Relaxed structures: P42/mnm GeO2(110) on R-3m SrCN2(01-12)

4 cells of GeO2(110) on 3 of SrCN2(01-12), with [001] along [01-1-1]; the film is strained by −3.8% and −4.7% in the plane and +1.4% along its normal. The learned potential PET-MAD placed the film on the substrate, for up to three pairs of terminations. DFT then relaxed up to 6 Å on each side of the interface, with the rest of the substrate held and the rest of the film rigid, and the same atoms of each slab alone.

The interface (18 C, 48 Ge, 36 N, 96 O and 18 Sr atoms), relaxed in r2SCAN+rVV10:
216
Lattice="0 5.533 0 -11.8565 0 0 0 0 50.4" pbc="T T F"
N -11.855 2.302 7.013
N -7.903 2.302 7.013
N -3.95 2.302 7.013
C -11.854 1.136 7.366
C -7.902 1.136 7.366
C -3.95 1.136 7.366
Sr -9.877 3.843 7.41
Sr -5.925 3.843 7.41
Sr -1.973 3.843 7.41
N -11.853 5.491 7.75
N -7.901 5.491 7.75
N -3.949 5.491 7.75
N -9.881 3.756 9.974
N -5.929 3.756 9.974
N -1.977 3.756 9.974
C -9.882 2.625 10.449
C -5.929 2.625 10.449
C -1.977 2.625 10.449
Sr -7.904 5.396 10.41
Sr -3.952 5.396 10.41
Sr 0.001 5.396 10.41
N -9.881 1.496 10.929
N -5.929 1.496 10.929
N -1.977 1.496 10.929
N -7.904 5.188 13.043
N -3.952 5.188 13.043
N 0 5.188 13.043
Sr -9.88 1.298 13.551
Sr -5.928 1.298 13.551
Sr -1.976 1.298 13.551
C -7.904 4.065 13.551
C -3.952 4.065 13.551
C 0 4.065 13.551
N -7.904 2.942 14.06
N -3.952 2.942 14.06
N 0 2.942 14.06
N -9.88 1.066 16.161
N -5.928 1.066 16.161
N -1.976 1.066 16.161
Sr -7.904 2.71 16.669
Sr -3.952 2.71 16.669
Sr 0 2.71 16.669
C -9.88 5.476 16.669
C -5.928 5.476 16.669
C -1.976 5.476 16.669
N -9.88 4.354 17.178
N -5.928 4.354 17.178
N -1.976 4.354 17.178
N -7.914 2.421 19.296
N -0.048 2.549 19.288
N -3.928 2.566 19.282
Sr -1.996 4.516 19.705
C -7.92 1.312 19.823
C -11.74 1.437 19.793
C -4.1 1.454 19.781
Sr -9.893 4.083 19.799
Sr -5.947 4.091 19.802
N -11.577 0.321 20.288
N -4.271 0.337 20.27
N -7.927 0.206 20.368
N -1.993 1.351 21.913
C -2.013 2.561 22.004
N -2.034 3.793 22.064
N -9.935 3.894 22.552
N -5.949 3.93 22.56
Sr -7.95 0.361 22.929
Sr -0.307 5.447 22.924
Sr -3.732 5.496 22.914
C -10.297 2.938 23.189
C -5.628 2.957 23.19
N -10.688 1.917 23.81
N -5.281 1.918 23.808
O -2.061 1.961 24.831
O -2.054 4.794 24.769
O -7.986 1.942 24.933
O -7.984 4.761 24.942
Ge -10.894 1.986 25.682
Ge -5.074 1.98 25.685
O -3.921 0.554 25.855
O -0.187 0.556 25.853
O -3.917 3.402 25.894
Ge -2.059 3.376 25.94
O -0.202 3.404 25.89
Ge -2.055 0.612 26.035
O -9.818 0.573 26.114
O -6.157 0.571 26.11
O -9.809 3.392 26.083
Ge -7.983 3.357 26.086
O -6.156 3.391 26.081
Ge -7.987 0.592 26.185
Ge -10.957 4.743 26.442
Ge -5.014 4.745 26.439
O -2.054 1.992 27.317
O -2.056 4.745 27.293
O -7.987 1.994 27.412
O -7.984 4.734 27.424
O -10.97 1.983 28.106
O -5.004 1.983 28.105
O -10.984 4.748 28.165
O -4.993 4.749 28.163
Ge -2.059 1.985 29.23
O -9.15 0.595 29.337
O -6.826 0.595 29.337
O -3.214 0.594 29.312
O -0.905 0.594 29.309
Ge -7.988 1.985 29.31
O -9.152 3.371 29.348
O -6.824 3.371 29.345
O -3.215 3.373 29.315
O -0.904 3.373 29.313
Ge -10.954 0.64 29.366
Ge -5.022 0.641 29.366
Ge -10.954 3.325 29.366
Ge -5.022 3.325 29.365
Ge -7.988 4.748 29.353
Ge -2.059 4.749 29.352
O -10.954 1.983 30.59
O -5.026 1.983 30.59
O -10.954 4.75 30.59
O -5.026 4.75 30.59
O -7.987 1.983 31.266
O -2.059 1.983 31.266
O -7.987 4.75 31.266
O -2.059 4.75 31.266
O -9.792 0.604 32.501
Ge -7.988 0.6 32.506
O -6.184 0.597 32.506
O -3.864 0.604 32.501
Ge -2.06 0.6 32.506
O -0.256 0.597 32.506
Ge -10.952 1.983 32.506
Ge -5.024 1.983 32.506
O -9.792 3.371 32.501
Ge -7.988 3.367 32.506
O -6.184 3.363 32.506
O -3.864 3.371 32.501
Ge -2.06 3.367 32.506
O -0.256 3.363 32.506
Ge -10.952 4.75 32.506
Ge -5.024 4.75 32.506
O -7.99 1.983 33.744
O -2.062 1.983 33.744
O -7.99 4.75 33.744
O -2.062 4.75 33.744
O -10.951 1.983 34.42
O -5.023 1.983 34.42
O -10.951 4.75 34.42
O -5.023 4.75 34.42
Ge -10.952 0.6 35.661
O -9.148 0.597 35.66
O -6.828 0.604 35.656
Ge -5.024 0.6 35.661
O -3.22 0.597 35.66
O -0.9 0.604 35.656
Ge -7.988 1.983 35.66
Ge -2.06 1.983 35.66
Ge -10.952 3.367 35.661
O -9.148 3.363 35.66
O -6.828 3.371 35.656
Ge -5.024 3.367 35.661
O -3.22 3.363 35.66
O -0.9 3.371 35.656
Ge -7.988 4.75 35.66
Ge -2.06 4.75 35.66
O -10.954 1.983 36.899
O -5.026 1.983 36.899
O -10.954 4.75 36.899
O -5.026 4.75 36.899
O -7.987 1.983 37.574
O -2.059 1.983 37.574
O -7.987 4.75 37.574
O -2.059 4.75 37.574
Ge -7.989 0.6 38.75
Ge -2.06 0.6 38.75
Ge -7.989 3.366 38.75
Ge -2.06 3.366 38.75
O -9.783 0.6 38.824
O -6.194 0.6 38.831
O -3.855 0.6 38.824
O -0.266 0.6 38.831
O -9.783 3.366 38.824
O -6.194 3.366 38.831
O -3.855 3.366 38.824
O -0.266 3.366 38.831
Ge -10.952 1.982 38.912
Ge -5.024 1.982 38.912
Ge -10.952 4.749 38.912
Ge -5.024 4.749 38.912
O -7.991 1.983 40.016
O -2.063 1.983 40.016
O -7.991 4.749 40.016
O -2.063 4.749 40.016
O -10.947 1.982 40.79
O -5.019 1.982 40.79
O -10.947 4.748 40.79
O -5.019 4.748 40.79
Ge -7.988 1.982 41.795
Ge -2.06 1.982 41.795
Ge -7.988 4.748 41.795
Ge -2.06 4.748 41.795
O -9.098 0.6 42.142
O -6.876 0.6 42.131
O -3.17 0.6 42.142
O -0.947 0.6 42.131
O -9.098 3.366 42.142
O -6.876 3.366 42.131
O -3.17 3.366 42.142
O -0.947 3.366 42.131
Ge -10.951 0.599 42.189
Ge -5.023 0.599 42.189
Ge -10.951 3.366 42.189
Ge -5.023 3.366 42.189
O -10.955 1.983 43.292
O -5.027 1.983 43.292
O -10.955 4.749 43.292
O -5.027 4.749 43.292

The strained slab of P42/mnm GeO2(110) alone (48 Ge and 96 O atoms), relaxed in r2SCAN+rVV10:
144
Lattice="0 5.533 0 -11.8565 0 0 0 0 32" pbc="T T F"
O -8.024 1.995 6.774
O -2.095 1.995 6.773
O -8.024 4.76 6.774
O -2.095 4.761 6.773
Ge -8.024 0.611 7.87
Ge -2.097 0.612 7.87
Ge -8.024 3.377 7.872
Ge -2.096 3.378 7.87
O -9.873 0.612 7.954
O -6.176 0.613 7.956
O -3.945 0.613 7.955
O -0.248 0.613 7.956
O -9.871 3.379 7.954
O -6.176 3.379 7.955
O -3.944 3.379 7.955
O -0.248 3.379 7.957
Ge -10.988 1.996 8.282
Ge -5.06 1.996 8.283
Ge -10.988 4.762 8.282
Ge -5.06 4.762 8.283
O -8.027 1.993 9.287
O -2.096 1.994 9.286
O -8.025 4.762 9.287
O -2.097 4.762 9.286
O -10.988 1.995 10.062
O -5.056 1.996 10.063
O -10.989 4.762 10.062
O -5.057 4.762 10.063
Ge -8.022 1.997 11.157
Ge -2.094 1.997 11.156
Ge -8.023 4.763 11.157
Ge -2.094 4.764 11.156
Ge -10.986 0.613 11.33
O -9.193 0.614 11.256
O -6.852 0.614 11.253
Ge -5.058 0.613 11.33
O -3.264 0.614 11.255
O -0.923 0.614 11.252
Ge -10.987 3.379 11.33
O -9.193 3.38 11.256
O -6.851 3.38 11.254
Ge -5.058 3.379 11.331
O -3.264 3.38 11.255
O -0.923 3.381 11.253
O -10.987 1.996 12.507
O -5.059 1.996 12.507
O -10.987 4.762 12.507
O -5.059 4.762 12.507
O -8.02 1.996 13.183
O -2.092 1.996 13.183
O -8.02 4.762 13.183
O -2.092 4.762 13.183
O -9.825 0.617 14.418
Ge -8.021 0.613 14.424
O -6.217 0.609 14.423
O -3.897 0.617 14.418
Ge -2.093 0.613 14.424
O -0.289 0.609 14.423
Ge -10.985 1.996 14.424
Ge -5.057 1.996 14.424
O -9.825 3.383 14.418
Ge -8.021 3.379 14.424
O -6.217 3.376 14.423
O -3.897 3.383 14.418
Ge -2.093 3.379 14.424
O -0.289 3.376 14.423
Ge -10.985 4.762 14.424
Ge -5.057 4.762 14.424
O -8.023 1.996 15.662
O -2.095 1.996 15.662
O -8.023 4.762 15.662
O -2.095 4.762 15.662
O -10.984 1.996 16.337
O -5.056 1.996 16.337
O -10.984 4.762 16.337
O -5.056 4.762 16.337
Ge -10.985 0.613 17.578
O -9.181 0.609 17.578
O -6.861 0.617 17.573
Ge -5.057 0.613 17.578
O -3.253 0.609 17.578
O -0.933 0.617 17.573
Ge -8.021 1.996 17.578
Ge -2.093 1.996 17.578
Ge -10.985 3.379 17.578
O -9.181 3.376 17.578
O -6.861 3.383 17.573
Ge -5.057 3.379 17.578
O -3.253 3.376 17.578
O -0.933 3.383 17.573
Ge -8.021 4.762 17.578
Ge -2.093 4.762 17.578
O -10.987 1.996 18.816
O -5.059 1.996 18.816
O -10.987 4.762 18.816
O -5.059 4.762 18.816
O -8.02 1.996 19.492
O -2.092 1.996 19.492
O -8.02 4.762 19.492
O -2.092 4.762 19.492
O -9.816 0.612 20.741
Ge -8.021 0.612 20.667
O -6.227 0.612 20.748
O -3.888 0.612 20.741
Ge -2.093 0.612 20.667
O -0.299 0.612 20.748
O -9.816 3.378 20.741
Ge -8.021 3.378 20.667
O -6.227 3.378 20.748
O -3.888 3.378 20.741
Ge -2.093 3.378 20.667
O -0.299 3.378 20.748
Ge -10.985 1.995 20.829
Ge -5.057 1.995 20.829
Ge -10.985 4.761 20.829
Ge -5.057 4.761 20.829
O -8.024 1.995 21.933
O -2.095 1.995 21.933
O -8.024 4.762 21.933
O -2.095 4.762 21.933
O -10.98 1.994 22.707
O -5.052 1.994 22.707
O -10.98 4.76 22.707
O -5.052 4.76 22.707
Ge -8.021 1.994 23.712
Ge -2.093 1.994 23.712
Ge -8.021 4.761 23.712
Ge -2.093 4.761 23.712
O -6.909 0.612 24.048
O -0.98 0.612 24.048
O -6.909 3.378 24.048
O -0.98 3.378 24.048
Ge -10.984 0.612 24.106
O -9.131 0.612 24.06
Ge -5.056 0.612 24.106
O -3.203 0.612 24.06
Ge -10.984 3.378 24.106
O -9.131 3.378 24.06
Ge -5.056 3.378 24.106
O -3.203 3.378 24.06
O -10.988 1.995 25.21
O -5.06 1.995 25.21
O -10.988 4.762 25.21
O -5.06 4.762 25.21
